Relaxed crystal structures

Sr2ZnWO6 (P21/c), relaxed in PBE:
{"group": "P2_1/c", "cell": {"a": 5.673, "b": 5.679, "c": 9.8, "beta": 125.3}, "sites": [["Sr", "4e", 0.2535, 0.0245, 0.7494], ["Zn", "2a", 0, 0, 0], ["W", "2d", 0.5, 0, 0.5], ["O", "4e", 0.2028, 0.0104, 0.2619], ["O", "4e", 0.2646, 0.7102, 0.0299], ["O", "4e", 0.3234, 0.2332, 0.0316]]}

SrAl2O4 (P6322), relaxed in PBE:
{"group": "P6_322", "cell": {"a": 5.154, "c": 8.762}, "sites": [["Sr", "2b", 0, 0, 0.25], ["Al", "4f", "1/3", "2/3", 0.0517], ["O", "2c", "1/3", "2/3", 0.25], ["O", "6g", 0.3377, 0, 0]]}

SrAlBO4 (P63), relaxed in PBE:
{"group": "P6_3", "cell": {"a": 4.841, "c": 8.356}, "sites": [["Sr", "2a", 0, 0, 0.25], ["Al", "2b", "1/3", "2/3", 0.0363], ["B", "2b", "1/3", "2/3", 0.4249], ["O", "2b", "1/3", "2/3", 0.2456], ["O", "6c", 0.6591, 0.622, 0.9786]]}

SrAlBO4 (Cc), relaxed in PBE:
{"group": "Cc", "cell": {"a": 4.859, "b": 8.437, "c": 8.235, "beta": 89.45}, "sites": [["Sr", "4a", 0, -0.0023, 0.255], ["Al", "4a", 0.4812, 0.1616, 0.039], ["B", "4a", 0.4784, 0.1804, 0.426], ["O", "4a", 0.4148, 0.1865, 0.2479], ["O", "4a", 0.2809, 0.3087, 0.9445], ["O", "4a", 0.8394, 0.179, 0.0023], ["O", "4a", 0.362, 0.9692, -0.0076]]}

SrB2O4 (C2/c), relaxed in PBE:
{"group": "C2/c", "cell": {"a": 12.567, "b": 4.359, "c": 6.747, "beta": 105.02}, "sites": [["Sr", "4e", 0, 0.2641, 0.25], ["B", "8f", 0.1937, 0.832, 0.2087], ["O", "8f", 0.0898, 0.7386, 0.1355], ["O", "8f", 0.2108, 0.1512, 0.2419]]}

SrSiB2O6 (Ama2), relaxed in PBE:
{"group": "Ama2", "cell": {"a": 9.462, "b": 5.744, "c": 8.194}, "sites": [["Sr", "4b", 0.25, 0.5513, 0.145], ["Si", "4a", 0, 0, 0.0189], ["B", "8c", 0.1083, 0.1348, 0.3162], ["O", "4a", 0, 0, 0.3914], ["O", "4b", 0.25, 0.0201, 0.3354], ["O", "8c", 0.0795, 0.1879, 0.1407], ["O", "8c", 0.1149, 0.8678, 0.9029]]}

SrSiB2O6 (Cc), relaxed in PBE:
{"group": "Cc", "cell": {"a": 6.975, "b": 6.502, "c": 9.748, "beta": 97.79}, "sites": [["Sr", "4a", 0.15, 0.6457, 0.235], ["B", "4a", -0.1124, 0.0193, 0.0215], ["B", "4a", 0.2232, 0.1654, 0.1205], ["Si", "4a", 0.1969, 0.8719, 0.9133], ["O", "4a", 0.3082, 0.0251, 0.0295], ["O", "4a", 0.2856, 0.0765, 0.2695], ["O", "4a", 0.0157, 0.1727, 0.0946], ["O", "4a", 0.2072, 0.6279, 0.9587], ["O", "4a", 0.8286, 0.8663, 0.124], ["O", "4a", 0.9649, -0.0757, 0.902]]}

Li2SrSiO4 (I-42m), relaxed in PBE:
{"group": "I-42m", "cell": {"a": 5.198, "c": 6.78}, "sites": [["Sr", "2b", 0, 0, 0.5], ["Si", "2a", 0, 0, 0], ["Li", "4d", 0, 0.5, 0.25], ["O", "8i", 0.184, 0.184, 0.1416]]}

SrSiB2O6 (R-3), relaxed in PBE:
{"group": "R-3", "cell": {"a": 4.723, "c": 16.263}, "sites": [["Sr", "3a", 0, 0, 0], ["Si", "3b", 0, 0, 0.5], ["B", "6c", 0, 0, 0.2264], ["O", "18f", 0.2472, -0.0756, 0.2317]]}

SrMgSi2O6 (C2/c), relaxed in PBE:
{"group": "C2/c", "cell": {"a": 9.948, "b": 9.3, "c": 5.345, "beta": 105.1}, "sites": [["Sr", "4e", 0, 0.3048, 0.25], ["Mg", "4e", 0, 0.9071, 0.25], ["Si", "8f", 0.2823, 0.0914, 0.2135], ["O", "8f", 0.1141, 0.0808, 0.1355], ["O", "8f", 0.3568, 0.2438, 0.2943], ["O", "8f", 0.3451, 0.0148, 0.9802]]}

SrHf(BO3)2 (R-3), relaxed in PBE:
{"group": "R-3", "cell": {"a": 5.065, "c": 16.851}, "sites": [["Sr", "3a", 0, 0, 0], ["Hf", "3b", 0, 0, 0.5], ["B", "6c", 0, 0, 0.239], ["O", "18f", 0.2402, -0.0569, 0.2404]]}
